Relaxed structures from a DFT study of Al(iPr-amd)(CH3) adsorbed on Al-terminated θ-CuAl2(001)

They can include metastable forms and reference structures, such as a clean host or a free molecule. Learned potentials proposed many of the starting structures, and made any amorphous part.

A slab (Al81C9Cu30H20N2), relaxed in rev-vdW-DF2 with the first 60 atoms held:
142
Lattice="13.5152 0 0 0 13.5152 0 0 0 25" pbc="T T F"
Al 2.275 0.068 6
Al 5.474 0.428 6
Al 13.447 2.275 6
Al 3.131 2.635 6
Al 7.681 2.771 6
Al 10.88 3.131 6
Al 5.338 4.978 6
Al 8.537 5.338 6
Al 13.087 5.474 6
Al 2.771 5.834 6
Al 10.744 7.681 6
Al 0.428 8.041 6
Al 4.978 8.177 6
Al 8.177 8.537 6
Al 2.635 10.384 6
Al 5.834 10.744 6
Al 10.384 10.88 6
Al 0.068 11.24 6
Al 8.041 13.087 6
Al 11.24 13.447 6
Cu 0 0 7.218
Cu 9.461 1.352 7.218
Cu 5.406 2.703 7.218
Cu 1.352 4.055 7.218
Cu 10.812 5.406 7.218
Cu 6.758 6.758 7.218
Cu 2.703 8.109 7.218
Cu 12.164 9.461 7.218
Cu 8.109 10.812 7.218
Cu 4.055 12.164 7.218
Al 3.987 0.924 8.435
Al 7.186 1.284 8.435
Al 11.736 1.419 8.435
Al 1.419 1.779 8.435
Al 9.393 3.627 8.435
Al 12.591 3.987 8.435
Al 3.627 4.122 8.435
Al 6.826 4.482 8.435
Al 1.284 6.33 8.435
Al 4.482 6.69 8.435
Al 9.033 6.826 8.435
Al 12.232 7.186 8.435
Al 6.69 9.033 8.435
Al 9.889 9.393 8.435
Al 0.924 9.529 8.435
Al 4.122 9.889 8.435
Al 12.096 11.736 8.435
Al 1.779 12.096 8.435
Al 6.33 12.232 8.435
Al 9.529 12.591 8.435
Cu 0 0 9.653
Cu 9.461 1.352 9.653
Cu 5.406 2.703 9.653
Cu 1.352 4.055 9.653
Cu 10.812 5.406 9.653
Cu 6.758 6.758 9.653
Cu 2.703 8.109 9.653
Cu 12.164 9.461 9.653
Cu 8.109 10.812 9.653
Cu 4.055 12.164 9.653
Al 2.314 0.133 10.824
Al 5.501 0.406 10.763
Al 13.438 2.281 10.826
Al 7.661 2.785 10.848
Al 10.893 3.123 10.815
Al 5.321 4.964 10.811
Al 8.521 5.313 10.795
Al 13.084 5.495 10.8
Al 2.799 5.816 10.783
Al 10.732 7.686 10.81
Al 0.411 8.031 10.799
Al 4.98 8.159 10.812
Al 8.199 8.52 10.798
Al 2.591 10.362 10.792
Al 5.836 10.677 10.77
Al 10.405 10.909 10.818
Al 0.075 11.245 10.803
Al 8.035 13.071 10.799
Al 11.247 13.445 10.816
Al 3.164 2.676 10.892
Cu 9.45 1.362 12.136
Cu 1.321 4.066 12.096
Cu 10.805 5.415 12.113
Cu 6.749 6.768 12.101
Cu 2.697 8.088 12.104
Cu 12.155 9.477 12.122
Cu 8.144 10.8 12.112
Cu 4.036 12.031 12.061
Cu 0.06 0.053 12.152
Cu 5.343 2.669 12.281
Al 7.176 1.058 13.007
Al 1.637 1.808 13.034
Al 1.212 6.352 13.026
Al 4.457 6.572 13.024
Al 1.735 11.971 13.013
Al 11.747 1.455 13.103
Al 9.314 3.674 13.065
Al 12.556 3.945 13.076
Al 6.834 4.544 13.114
Al 9.018 6.828 13.095
Al 12.255 7.187 13.094
Al 6.7 9.036 13.097
Al 9.874 9.308 13.07
Al 0.911 9.496 13.117
Al 4.193 9.784 13.061
Al 12.1 11.777 13.096
Al 6.31 12.09 13.088
Al 9.607 12.58 13.087
Al 4.198 0.565 13.187
Al 3.438 4.203 13.322
Al 5.183 2.546 14.826
C 2.718 1.947 14.932
N 3.912 1.012 15.03
N 3.358 3.333 15.091
H 3.475 11.783 15.231
H 0.681 2.26 15.622
H 1.787 5.723 15.605
H 1.234 0.59 15.699
H 7.539 3.068 15.804
C 1.552 1.63 15.862
H 4.206 5.904 15.872
H 0.879 4.238 15.956
H 5.254 13.314 15.986
C 4.205 0.092 16.183
C 6.654 2.523 16.165
C 3.393 12.311 16.193
C 3.053 4.114 16.338
C 1.717 4.861 16.291
H 6.964 1.481 16.352
H 2.329 12.483 16.407
C 4.161 5.123 16.647
H 5.153 4.658 16.716
H 1.764 1.757 16.935
H 3.784 11.64 16.974
H 6.373 2.958 17.137
H 3.02 3.393 17.174
H 1.473 5.258 17.288
C 4.17 0.741 17.575
H 4.57 1.762 17.575
H 3.949 5.614 17.609
H 3.153 0.762 17.99
H 4.789 0.146 18.262

A slab (Al81C9Cu30H20N2), relaxed in rev-vdW-DF2 with the first 60 atoms held:
142
Lattice="13.5152 0 0 0 13.5152 0 0 0 25" pbc="T T F"
Al 2.275 0.068 6
Al 5.474 0.428 6
Al 13.447 2.275 6
Al 3.131 2.635 6
Al 7.681 2.771 6
Al 10.88 3.131 6
Al 5.338 4.978 6
Al 8.537 5.338 6
Al 13.087 5.474 6
Al 2.771 5.834 6
Al 10.744 7.681 6
Al 0.428 8.041 6
Al 4.978 8.177 6
Al 8.177 8.537 6
Al 2.635 10.384 6
Al 5.834 10.744 6
Al 10.384 10.88 6
Al 0.068 11.24 6
Al 8.041 13.087 6
Al 11.24 13.447 6
Cu 0 0 7.218
Cu 9.461 1.352 7.218
Cu 5.406 2.703 7.218
Cu 1.352 4.055 7.218
Cu 10.812 5.406 7.218
Cu 6.758 6.758 7.218
Cu 2.703 8.109 7.218
Cu 12.164 9.461 7.218
Cu 8.109 10.812 7.218
Cu 4.055 12.164 7.218
Al 3.987 0.924 8.435
Al 7.186 1.284 8.435
Al 11.736 1.419 8.435
Al 1.419 1.779 8.435
Al 9.393 3.627 8.435
Al 12.591 3.987 8.435
Al 3.627 4.122 8.435
Al 6.826 4.482 8.435
Al 1.284 6.33 8.435
Al 4.482 6.69 8.435
Al 9.033 6.826 8.435
Al 12.232 7.186 8.435
Al 6.69 9.033 8.435
Al 9.889 9.393 8.435
Al 0.924 9.529 8.435
Al 4.122 9.889 8.435
Al 12.096 11.736 8.435
Al 1.779 12.096 8.435
Al 6.33 12.232 8.435
Al 9.529 12.591 8.435
Cu 0 0 9.653
Cu 9.461 1.352 9.653
Cu 5.406 2.703 9.653
Cu 1.352 4.055 9.653
Cu 10.812 5.406 9.653
Cu 6.758 6.758 9.653
Cu 2.703 8.109 9.653
Cu 12.164 9.461 9.653
Cu 8.109 10.812 9.653
Cu 4.055 12.164 9.653
Al 2.279 0.08 10.822
Al 5.493 0.436 10.797
Al 13.439 2.267 10.813
Al 3.122 2.622 10.813
Al 7.686 2.783 10.809
Al 10.905 3.111 10.817
Al 5.308 4.995 10.796
Al 8.516 5.319 10.801
Al 13.082 5.481 10.79
Al 2.778 5.856 10.844
Al 10.659 7.686 10.761
Al 0.419 8.021 10.774
Al 4.958 8.196 10.816
Al 8.148 8.54 10.816
Al 5.813 10.715 10.784
Al 10.363 10.919 10.796
Al 0.124 11.201 10.825
Al 8.027 13.108 10.794
Al 11.249 13.433 10.816
Al 2.673 10.352 10.882
Cu 9.477 1.354 12.123
Cu 5.411 2.716 12.113
Cu 1.359 4.051 12.128
Cu 10.784 5.37 12.109
Cu 6.757 6.767 12.105
Cu 12.028 9.461 12.066
Cu 8.077 10.825 12.1
Cu 4.064 12.197 12.09
Cu 0.038 13.451 12.152
Cu 2.658 8.193 12.319
Al 1.115 6.318 13.031
Al 12.166 7.156 12.995
Al 6.568 9.06 13.031
Al 1.803 11.88 13.008
Al 6.348 12.317 13.015
Al 3.946 0.962 13.071
Al 7.187 1.272 13.097
Al 11.778 1.433 13.093
Al 1.453 1.758 13.095
Al 9.309 3.633 13.075
Al 12.579 3.926 13.085
Al 3.66 4.192 13.072
Al 6.833 4.496 13.089
Al 4.523 6.669 13.101
Al 9.034 6.842 13.088
Al 9.776 9.348 13.07
Al 11.977 11.75 13.054
Al 9.499 12.596 13.111
Al 0.551 9.338 13.223
Al 4.195 10.08 13.319
Al 2.521 8.383 14.891
C 1.949 10.84 14.915
N 0.991 9.651 15.081
N 3.327 10.2 15.091
H 11.827 8.831 15.205
H 5.753 11.762 15.551
H 0.599 12.371 15.611
H 2.277 12.889 15.551
C 1.63 12.037 15.807
H 4.271 12.7 15.83
H 5.865 9.324 15.877
H 3.496 6.255 16.036
H 12.871 7.614 16.004
C 12.454 8.63 16.087
H 1.739 6.334 16.242
C 2.661 6.941 16.244
C 0.044 9.669 16.243
H 13.072 10.661 16.242
C 4.88 11.873 16.217
C 4.12 10.549 16.321
C 5.114 9.441 16.674
H 4.629 8.471 16.833
H 1.724 11.862 16.891
H 11.799 8.657 16.971
H 3.406 10.628 17.159
H 5.264 12.163 17.207
H 2.792 7.34 17.261
C 0.712 9.454 17.608
H 5.645 9.711 17.599
H 1.639 10.025 17.736
H 0.945 8.392 17.764
H 0.018 9.764 18.404

A slab (Al81C9Cu30H20N2), relaxed in rev-vdW-DF2 with the first 60 atoms held:
142
Lattice="13.5152 0 0 0 13.5152 0 0 0 25" pbc="T T F"
Al 2.275 0.068 6
Al 5.474 0.428 6
Al 13.447 2.275 6
Al 3.131 2.635 6
Al 7.681 2.771 6
Al 10.88 3.131 6
Al 5.338 4.978 6
Al 8.537 5.338 6
Al 13.087 5.474 6
Al 2.771 5.834 6
Al 10.744 7.681 6
Al 0.428 8.041 6
Al 4.978 8.177 6
Al 8.177 8.537 6
Al 2.635 10.384 6
Al 5.834 10.744 6
Al 10.384 10.88 6
Al 0.068 11.24 6
Al 8.041 13.087 6
Al 11.24 13.447 6
Cu 0 0 7.218
Cu 9.461 1.352 7.218
Cu 5.406 2.703 7.218
Cu 1.352 4.055 7.218
Cu 10.812 5.406 7.218
Cu 6.758 6.758 7.218
Cu 2.703 8.109 7.218
Cu 12.164 9.461 7.218
Cu 8.109 10.812 7.218
Cu 4.055 12.164 7.218
Al 3.987 0.924 8.435
Al 7.186 1.284 8.435
Al 11.736 1.419 8.435
Al 1.419 1.779 8.435
Al 9.393 3.627 8.435
Al 12.591 3.987 8.435
Al 3.627 4.122 8.435
Al 6.826 4.482 8.435
Al 1.284 6.33 8.435
Al 4.482 6.69 8.435
Al 9.033 6.826 8.435
Al 12.232 7.186 8.435
Al 6.69 9.033 8.435
Al 9.889 9.393 8.435
Al 0.924 9.529 8.435
Al 4.122 9.889 8.435
Al 12.096 11.736 8.435
Al 1.779 12.096 8.435
Al 6.33 12.232 8.435
Al 9.529 12.591 8.435
Cu 0 0 9.653
Cu 9.461 1.352 9.653
Cu 5.406 2.703 9.653
Cu 1.352 4.055 9.653
Cu 10.812 5.406 9.653
Cu 6.758 6.758 9.653
Cu 2.703 8.109 9.653
Cu 12.164 9.461 9.653
Cu 8.109 10.812 9.653
Cu 4.055 12.164 9.653
Al 2.276 0.068 10.828
Al 5.474 0.413 10.811
Al 13.43 2.289 10.805
Al 3.136 2.596 10.802
Al 7.69 2.784 10.816
Al 10.895 3.133 10.799
Al 5.36 4.961 10.818
Al 8.544 5.322 10.818
Al 13.104 5.488 10.791
Al 2.843 5.792 10.76
Al 10.751 7.712 10.842
Al 0.421 8.032 10.773
Al 5.026 8.186 10.795
Al 8.206 8.532 10.792
Al 2.552 10.385 10.824
Al 5.821 10.732 10.794
Al 10.409 10.896 10.794
Al 8.012 13.097 10.807
Al 11.233 13.424 10.784
Al 0.007 11.243 10.879
Cu 0.006 0.045 12.094
Cu 9.448 1.346 12.113
Cu 5.417 2.69 12.122
Cu 1.367 4.025 12.102
Cu 10.82 5.418 12.129
Cu 6.799 6.738 12.113
Cu 2.814 8.046 12.073
Cu 8.081 10.836 12.098
Cu 3.971 12.129 12.153
Cu 12.23 9.524 12.319
Al 11.74 1.507 13.032
Al 1.356 6.262 13.022
Al 12.373 7.093 13.027
Al 4.266 9.834 13.009
Al 1.612 11.908 13.001
Al 9.635 12.535 12.987
Al 3.97 0.918 13.102
Al 7.164 1.208 13.081
Al 1.49 1.76 13.082
Al 9.384 3.624 13.097
Al 12.601 3.969 13.097
Al 3.641 4.126 13.091
Al 6.896 4.448 13.091
Al 4.543 6.586 13.074
Al 9.074 6.923 13.064
Al 6.741 9.008 13.118
Al 9.828 9.431 13.089
Al 6.284 12.256 13.089
Al 1.054 9.084 13.249
Al 12.154 11.958 13.316
Al 12.393 9.662 14.888
C 0.878 11.194 14.918
N 0.882 9.664 15.075
N 12.923 11.562 15.11
H 11.02 0.147 15.377
H 3.376 8.321 15.452
H 2.892 11.778 15.467
H 1.381 6.943 15.727
H 1.694 13.047 15.662
C 1.859 11.966 15.797
H 10.916 7.82 15.983
H 3.504 9.976 16.095
H 10.406 12.169 16.131
C 11.155 12.972 16.224
C 11.224 8.841 16.259
C 1.507 9.045 16.29
C 3.037 8.998 16.253
C 12.573 12.409 16.302
H 13.261 13.273 16.295
H 10.3 9.431 16.374
H 13.418 7.546 16.507
C 0.998 7.619 16.509
H 1.806 11.751 16.876
H 10.941 0.018 17.146
H 3.417 8.598 17.207
H 11.717 8.796 17.244
H 1.194 9.644 17.162
H 1.365 7.247 17.477
C 12.707 11.686 17.65
H 11.882 10.974 17.792
H 0.135 11.139 17.761
H 12.656 12.425 18.464

A slab (Al81C9Cu30H20N2), relaxed in rev-vdW-DF2 with the first 60 atoms held:
142
Lattice="13.5152 0 0 0 13.5152 0 0 0 25" pbc="T T F"
Al 2.275 0.068 6
Al 5.474 0.428 6
Al 13.447 2.275 6
Al 3.131 2.635 6
Al 7.681 2.771 6
Al 10.88 3.131 6
Al 5.338 4.978 6
Al 8.537 5.338 6
Al 13.087 5.474 6
Al 2.771 5.834 6
Al 10.744 7.681 6
Al 0.428 8.041 6
Al 4.978 8.177 6
Al 8.177 8.537 6
Al 2.635 10.384 6
Al 5.834 10.744 6
Al 10.384 10.88 6
Al 0.068 11.24 6
Al 8.041 13.087 6
Al 11.24 13.447 6
Cu 0 0 7.218
Cu 9.461 1.352 7.218
Cu 5.406 2.703 7.218
Cu 1.352 4.055 7.218
Cu 10.812 5.406 7.218
Cu 6.758 6.758 7.218
Cu 2.703 8.109 7.218
Cu 12.164 9.461 7.218
Cu 8.109 10.812 7.218
Cu 4.055 12.164 7.218
Al 3.987 0.924 8.435
Al 7.186 1.284 8.435
Al 11.736 1.419 8.435
Al 1.419 1.779 8.435
Al 9.393 3.627 8.435
Al 12.591 3.987 8.435
Al 3.627 4.122 8.435
Al 6.826 4.482 8.435
Al 1.284 6.33 8.435
Al 4.482 6.69 8.435
Al 9.033 6.826 8.435
Al 12.232 7.186 8.435
Al 6.69 9.033 8.435
Al 9.889 9.393 8.435
Al 0.924 9.529 8.435
Al 4.122 9.889 8.435
Al 12.096 11.736 8.435
Al 1.779 12.096 8.435
Al 6.33 12.232 8.435
Al 9.529 12.591 8.435
Cu 0 0 9.653
Cu 9.461 1.352 9.653
Cu 5.406 2.703 9.653
Cu 1.352 4.055 9.653
Cu 10.812 5.406 9.653
Cu 6.758 6.758 9.653
Cu 2.703 8.109 9.653
Cu 12.164 9.461 9.653
Cu 8.109 10.812 9.653
Cu 4.055 12.164 9.653
Al 2.301 0.062 10.839
Al 5.497 0.405 10.814
Al 13.431 2.269 10.816
Al 3.127 2.606 10.789
Al 7.687 2.79 10.82
Al 10.896 3.125 10.815
Al 5.329 4.988 10.8
Al 8.52 5.334 10.81
Al 13.07 5.454 10.817
Al 2.783 5.784 10.796
Al 10.702 7.678 10.801
Al 0.384 7.97 10.758
Al 4.979 8.255 10.829
Al 8.172 8.536 10.827
Al 2.619 10.388 10.768
Al 10.395 10.902 10.803
Al 0.074 11.222 10.794
Al 8.018 13.1 10.784
Al 11.241 13.435 10.795
Al 5.835 10.798 10.878
Cu 9.462 1.38 12.107
Cu 5.439 2.718 12.106
Cu 1.334 4.017 12.112
Cu 10.801 5.398 12.121
Cu 2.636 7.99 12.07
Cu 12.129 9.451 12.104
Cu 8.15 10.809 12.09
Cu 0.009 13.503 12.129
Cu 6.721 6.84 12.156
Cu 4.104 12.097 12.292
Al 4.426 6.545 13.022
Al 6.509 9.2 13.018
Al 0.852 9.443 13.028
Al 1.677 11.939 13.016
Al 9.59 12.619 13.026
Al 4.002 0.989 13.075
Al 7.163 1.192 13.057
Al 11.738 1.428 13.096
Al 1.501 1.744 13.062
Al 9.319 3.656 13.082
Al 12.56 3.916 13.091
Al 3.606 4.066 13.117
Al 6.849 4.527 13.094
Al 1.176 6.269 13.076
Al 9.023 6.835 13.106
Al 12.233 7.176 13.091
Al 9.86 9.313 13.07
Al 12.046 11.74 13.089
Al 3.681 9.738 13.244
Al 6.54 12.185 13.298
Al 4.21 11.935 14.837
C 5.774 9.954 14.928
N 4.241 9.933 15.071
N 6.112 11.421 15.074
H 8.812 11.586 15.312
H 2.943 7.446 15.52
H 6.348 7.956 15.543
H 7.621 9.159 15.693
H 2.417 0.019 15.828
C 6.542 8.999 15.834
H 1.525 9.398 15.75
H 6.824 13.089 16.018
H 4.583 7.352 16.205
C 6.867 12.005 16.24
C 3.386 13.144 16.178
H 4.037 0.503 16.349
C 3.599 7.816 16.326
C 3.63 9.348 16.309
C 8.354 11.636 16.312
H 2.096 10.932 16.438
C 2.194 9.841 16.505
H 8.524 10.671 16.809
H 6.32 9.096 16.909
H 8.894 12.404 16.887
H 4.228 9.705 17.168
H 3.219 12.66 17.154
H 3.179 7.465 17.282
H 1.833 9.524 17.495
C 6.222 11.805 17.616
H 5.152 12.041 17.617
H 6.356 10.78 17.989
H 6.711 12.477 18.338
